Relaxed crystal structures

B2O3 (P63/mcm), no spin, relaxed in r2SCAN+rVV10:
{"group": "P6_3/mcm", "cell": {"a": 8.667, "c": 6.077}, "sites": [["B", "12j", 0.5193, 0.1641, 0.25], ["O", "12j", 0.813, 0.5015, 0.25], ["O", "6g", 0.3718, 0, 0.25]]}

B2O3 (Cm), no spin, relaxed in r2SCAN+rVV10:
{"group": "Cm", "cell": {"a": 8.714, "b": 15.155, "c": 4.275, "beta": 137.4}, "sites": [["B", "4b", 0.4373, 0.0816, 0], ["B", "4b", 0.646, 0.1794, -0.0113], ["B", "4b", 0.3891, 0.2367, -0.019], ["O", "4b", 0.548, 0.2508, -0.0117], ["O", "4b", 0.3359, 0.1528, -0.0065], ["O", "4b", 0.5929, 0.0954, -0.0002], ["O", "4b", 0.7935, 0.1902, -0.0325], ["O", "2a", 0.3752, 0, 0.0042]]}

BOCl (Pca21), no spin, relaxed in r2SCAN+rVV10:
{"group": "Pca2_1", "cell": {"a": 4.762, "b": 7.488, "c": 4.203}, "sites": [["B", "4a", 0.4046, -0.0854, 0.4335], ["O", "4a", 0.6265, 0.0349, 0.5897], ["Cl", "4a", 0.496, -0.3128, 0.4903]]}

B8O11Cl2 (Cmc21), relaxed in r2SCAN+rVV10:
{"group": "Cmc2_1", "cell": {"a": 38.395, "b": 4.656, "c": 4.148}, "sites": [["B", "8b", 0.0336, 0.1581, 0.4316], ["B", "8b", 0.0677, 0.6578, 0.4316], ["B", "8b", 0.135, 0.6583, 0.4343], ["B", "8b", 0.1692, 0.1565, 0.4335], ["O", "4a", 0, 0.2433, 0.4989], ["O", "8b", 0.0588, 0.3701, 0.5816], ["O", "8b", 0.0425, 0.8701, 0.5815], ["O", "8b", 0.1013, 0.7419, 0.4993], ["O", "8b", 0.1597, 0.8732, 0.5869], ["O", "8b", 0.1442, 0.3711, 0.5849], ["Cl", "8b", 0.2133, 0.2507, 0.4985]]}

B8O11Cl2 (Cmc21), relaxed in r2SCAN:
{"group": "Cmc2_1", "cell": {"a": 38.88, "b": 4.674, "c": 4.157}, "sites": [["B", "8b", 0.0333, 0.1571, 0.4316], ["B", "8b", 0.067, 0.6569, 0.4316], ["B", "8b", 0.1337, 0.6575, 0.4338], ["B", "8b", 0.1674, 0.1561, 0.433], ["O", "4a", 0, 0.2394, 0.4967], ["O", "8b", 0.0579, 0.3708, 0.5826], ["O", "8b", 0.0424, 0.8709, 0.5826], ["O", "8b", 0.1003, 0.7383, 0.4969], ["O", "8b", 0.1578, 0.874, 0.5872], ["O", "8b", 0.1429, 0.3717, 0.5853], ["Cl", "8b", 0.211, 0.2494, 0.4953]]}

B3O4Cl (P21), no spin, relaxed in r2SCAN+rVV10:
{"group": "P2_1", "cell": {"a": 4.739, "b": 4.149, "c": 10.897, "beta": 91.05}, "sites": [["B", "2a", -0.1079, 0.4491, -0.0536], ["B", "2a", -0.402, 0.934, -0.0591], ["B", "2a", -0.2562, 0.7105, -0.2459], ["O", "2a", -0.3689, 0.6076, -0.0021], ["O", "2a", -0.1285, 0.1035, -0.0205], ["O", "2a", -0.0867, 0.5056, -0.1787], ["O", "2a", -0.4345, 0.9157, -0.1859], ["Cl", "2a", -0.243, 0.7109, -0.4048]]}

B9O13Cl (P21), relaxed in r2SCAN+rVV10:
{"group": "P2_1", "cell": {"a": 4.643, "b": 4.125, "c": 22.836, "beta": 96.32}, "sites": [["B", "2a", 0.1202, 0.4259, -0.0573], ["B", "2a", 0.8053, 0.9252, -0.0563], ["B", "2a", 0.5882, 0.4247, -0.114], ["B", "2a", 0.2747, 0.9265, -0.1158], ["B", "2a", 0.5449, 0.4383, -0.2283], ["B", "2a", 0.23, 0.9408, -0.2308], ["B", "2a", 1.0054, 0.4468, -0.2874], ["B", "2a", 0.7043, 0.932, -0.2867], ["B", "2a", 0.8044, 0.7301, -0.3772], ["O", "2a", 0.2419, 0.4937, -0.0009], ["O", "2a", 0.8225, 0.5746, -0.071], ["O", "2a", 0.0819, 0.0759, -0.0735], ["O", "2a", 0.3059, 0.5757, -0.1006], ["O", "2a", 0.5686, 0.0753, -0.0983], ["O", "2a", 0.6463, 0.49, -0.1702], ["O", "2a", 0.1746, 0.9996, -0.1735], ["O", "2a", 0.2548, 0.5936, -0.2474], ["O", "2a", 0.5064, 0.0941, -0.248], ["O", "2a", 0.7471, 0.5952, -0.2648], ["O", "2a", 0.9969, 0.0961, -0.2727], ["O", "2a", 1.0025, 0.5245, -0.3468], ["O", "2a", 0.6296, 0.9291, -0.3474], ["Cl", "2a", 0.7778, 0.7429, -0.4535]]}

B2O3 (P21), relaxed in r2SCAN+rVV10:
{"group": "P2_1", "cell": {"a": 4.659, "b": 4.109, "c": 9.319, "beta": 96.22}, "sites": [["B", "2a", -0.1047, 0.4345, -0.0725], ["B", "2a", -0.4279, 0.933, -0.0724], ["B", "2a", -0.0825, 0.6582, -0.3371], ["B", "2a", -0.5839, 0.8184, -0.3378], ["O", "2a", -0.3868, 0.5828, -0.0359], ["O", "2a", -0.1287, 0.0831, -0.0379], ["O", "2a", -0.0378, 0.4925, -0.2098], ["O", "2a", -0.5524, -0.0088, -0.2107], ["O", "2a", -0.3529, 0.7188, -0.4026], ["O", "2a", 0.1471, 0.7554, -0.4042]]}

B9O13Cl (C2), relaxed in r2SCAN+rVV10:
{"group": "C2", "cell": {"a": 7.513, "b": 4.325, "c": 28.79, "beta": 99.9}, "sites": [["B", "4c", -0.3847, -0.2799, -0.404], ["B", "4c", -0.1588, 0.3202, -0.369], ["B", "4c", -0.0058, -0.0374, -0.3067], ["B", "4c", -0.3784, -0.0375, -0.2728], ["B", "4c", -0.2195, 0.3152, -0.2101], ["B", "4c", 0.0007, -0.2772, -0.1762], ["B", "4c", -0.1924, -0.2772, -0.1135], ["B", "4c", 0.0277, 0.3151, -0.0797], ["B", "4c", 0.1863, -0.0377, -0.0169], ["O", "4c", -0.0309, 0.3821, -0.396], ["O", "4c", -0.3178, 0.4833, -0.3751], ["O", "4c", -0.5002, 0.1475, -0.3008], ["O", "4c", 0.1157, 0.1474, -0.2785], ["O", "4c", -0.0592, 0.4752, -0.2043], ["O", "4c", -0.3449, 0.3773, -0.182], ["O", "4c", 0.1532, 0.3774, -0.1077], ["O", "4c", -0.1326, 0.4752, -0.0855], ["O", "4c", -0.3081, 0.1471, -0.0112], ["O", "4c", -0.1469, 0.0757, -0.3384], ["O", "4c", -0.2359, 0.076, -0.2415], ["O", "4c", -0.0959, -0.1507, -0.1449], ["O", "4c", 0.0441, 0.0757, -0.0483], ["Cl", "4c", -0.292, -0.1649, -0.4535]]}
